Relaxed surfaces of AuCu2PS4 (I-42m)

Miller indices refer to the conventional cell with roughly a = 5.4 Å, c = 9.9 Å. A slab's termination, or an adsorbate's site, needn't be the most stable one. Unless it was free, the lattice is the bulk crystal's, which may come from another functional.

A (101) slab (6 Au, 12 Cu, 6 P and 24 S atoms), relaxed in r2SCAN+rVV10 with the first 18 atoms held:
48
Lattice="6.2491 0 0 -1.5838 9.7392 0 0 0 28.439" pbc="T T F"
Au 3.916 1.117 11.85
Au 0 5.987 11.85
S 2.924 3.282 12.587
S -0.992 8.152 12.587
Cu 0.792 2.614 13.035
Cu 3.125 7.484 13.035
S -0.324 4.453 13.787
S 2.009 9.323 13.787
P 3.916 4.111 14.22
P 0 8.981 14.22
S 0.592 1.021 14.652
S 2.924 5.89 14.652
Cu 4.708 0.738 15.404
Cu 0.792 5.608 15.404
S 3.892 2.818 15.852
S -0.024 7.688 15.852
Au 1.584 2.235 16.589
Au 3.916 7.104 16.589
S 5.165 2.493 7.777
S 1.419 6.927 7.845
Au 5.695 0.297 7.971
Cu 3.329 1.718 8.934
S 1.912 3.452 8.877
Cu -0.409 6.415 8.938
S 4.325 8.027 8.999
P 0.01 3.031 9.498
P 2.26 7.748 9.453
S 1.291 9.567 9.966
S 5.15 4.696 10.062
Cu 2.95 4.419 10.616
Cu -0.88 9.307 10.596
S 0.007 1.685 11.105
S 2.331 6.542 11.155
S 0.505 4.37 17.263
S 2.948 9.32 17.353
Cu 4.677 3.611 17.839
Cu 0.881 8.455 17.824
S 1.339 0.612 18.448
S 3.497 5.461 18.419
P 5.572 0.452 18.964
P 1.503 5.037 18.964
Cu 2.504 2.187 19.434
S 0.435 6.835 19.414
S 4.71 2.199 19.586
Cu 4.48 7.041 19.57
Au 2.101 8 20.433
S 1.473 3.844 20.54
S 4.142 8.986 20.698

A (001) slab (3 Au, 6 Cu, 3 P and 12 S atoms), relaxed in r2SCAN+rVV10:
24
Lattice="5.3995 0 0 0 5.3995 0 0 0 29.0615" pbc="T T F"
Cu 0 2.7 8.107
S 3.668 1.467 8.252
S 1.731 3.933 8.252
Au 0 0 8.994
P 2.7 2.7 9.675
S 1.492 1.513 10.841
S 3.908 3.886 10.841
Cu 2.7 0 12.045
Cu 0 2.7 12.071
S 4.22 1.173 13.279
S 1.18 4.226 13.279
P 0 0 14.531
Au 2.7 2.7 14.531
S 1.18 1.173 15.782
S 4.22 4.226 15.782
Cu 2.7 0 17.017
Cu 0 2.7 16.99
S 3.908 1.513 18.22
S 1.492 3.886 18.22
P 2.7 2.7 19.387
Au 0 0 20.068
S 1.731 1.467 20.81
S 3.668 3.933 20.81
Cu 0 2.7 20.955

A (101) slab (3 Au, 6 Cu, 3 P and 12 S atoms), relaxed in r2SCAN+rVV10 with the first 8 atoms held:
24
Lattice="5.3995 0 0 -2.6997 5.6359 0 0 0 27.7021" pbc="T T F"
Au 2.7 3.049 11.85
S 1.176 1.219 12.587
Cu 0 5.221 13.035
S -1.176 3.42 13.787
P 0 1.756 14.22
S 4.223 0.092 14.652
Cu 2.7 3.927 15.404
S 1.176 2.293 15.852
S 0.882 3.718 7.624
Au 2.643 5.141 7.869
Cu 2.471 2.553 8.739
S 1.641 0.505 8.989
P 0.025 4.367 9.486
S -1.124 2.704 9.965
Cu 0.056 0.853 10.655
S 1.178 4.923 11.103
Au 2.92 0.099 17.159
S -1.549 4.22 17.292
Cu 0.251 2.882 17.869
S 4.524 1.018 18.597
P 2.885 4.868 19.115
Cu 2.547 1.35 19.586
S 1.593 3.349 19.623
S -1.257 5.294 20.579

A (112) slab (4 Au, 8 Cu, 4 P and 16 S atoms), relaxed in r2SCAN+rVV10 with the first 12 atoms held:
32
Lattice="6.2491 0 0 0 7.636 0 0 0 26.136" pbc="T T F"
Au 1.584 0 10.898
Cu 4.708 1.909 10.898
P 1.584 3.818 10.898
Cu 4.708 5.727 10.898
S 1.56 3.818 12.981
S 4.508 1.663 13.155
S 4.508 5.973 13.155
S 1.26 0 13.37
P 5.5 0 13.921
Cu 2.376 1.909 13.921
Au 5.5 3.818 13.921
Cu 2.376 5.727 13.921
S 3.004 1.601 7.015
S 3.004 6.035 7.015
S 5.944 0 7.105
Au 3.419 3.818 7.623
P 4.041 0 7.887
Cu 1.101 1.358 8.179
Cu 1.101 6.278 8.179
S 3.955 0 9.971
S 0.554 2.173 10.135
S 0.554 5.463 10.135
S 3.563 3.818 10.331
S 5.308 0 15.934
S 2.026 2.2 16.159
Cu 6.031 2.172 16.173
S 2.026 5.436 16.159
Cu 6.031 5.464 16.173
Au 2.485 0 16.679
S 4.947 3.818 17.076
P 2.85 3.818 17.34
S 2.3 3.818 19.167

A (213) slab (6 Au, 12 Cu, 6 P and 24 S atoms), relaxed in r2SCAN+rVV10 with the first 18 atoms held:
48
Lattice="6.2491 0 0 2.3327 11.8462 0 0 0 25.6136" pbc="T T F"
Cu 7.041 8.458 10.71
S 0.592 0.736 11.007
Au 3.916 10.304 11.197
S 3.592 2.29 11.639
Cu 4.708 0.303 11.684
S 6.841 3.953 11.856
P 1.584 2.149 12.172
S 3.892 6.081 12.237
Cu 4.708 3.995 12.659
S 6.841 8.12 12.955
Au 1.584 5.841 13.146
Cu 4.708 7.687 13.633
S 3.592 9.673 13.587
S 6.841 11.336 13.804
P 7.833 9.533 14.12
S 1.56 1.618 14.185
Cu 4.708 11.378 14.607
S 4.508 3.657 14.903
S 5.289 10.086 6.989
S 8.289 11.414 7.672
S 6.231 3.25 7.884
S 3.027 1.266 8.126
Au 5.75 8.128 8.077
Cu 3.43 9.801 8.331
P 6.339 11.317 8.331
Cu 0.799 1.337 8.686
S 2.866 5.11 9.088
Au 4.5 2.841 9.386
Cu 6.905 4.373 9.628
S 5.889 6.571 9.737
S 2.878 8.373 9.919
P 3.811 6.493 10.201
S 6.254 10.573 10.308
S 1.251 5.047 15.535
Au 5.164 1.282 15.579
Cu 2.457 3.053 15.706
S 4.55 6.846 15.751
Cu 2.336 6.906 15.835
S 7.729 8.969 16.089
P 5.506 4.986 16.191
Au 5.031 8.882 16.761
Cu 2.186 10.932 16.94
S 4.405 11.093 16.86
S 2.154 2.432 17.846
Cu 6.174 2.479 17.836
S 4.99 0.619 18.011
S 5.322 4.549 18.101
P 2.839 0.555 18.424
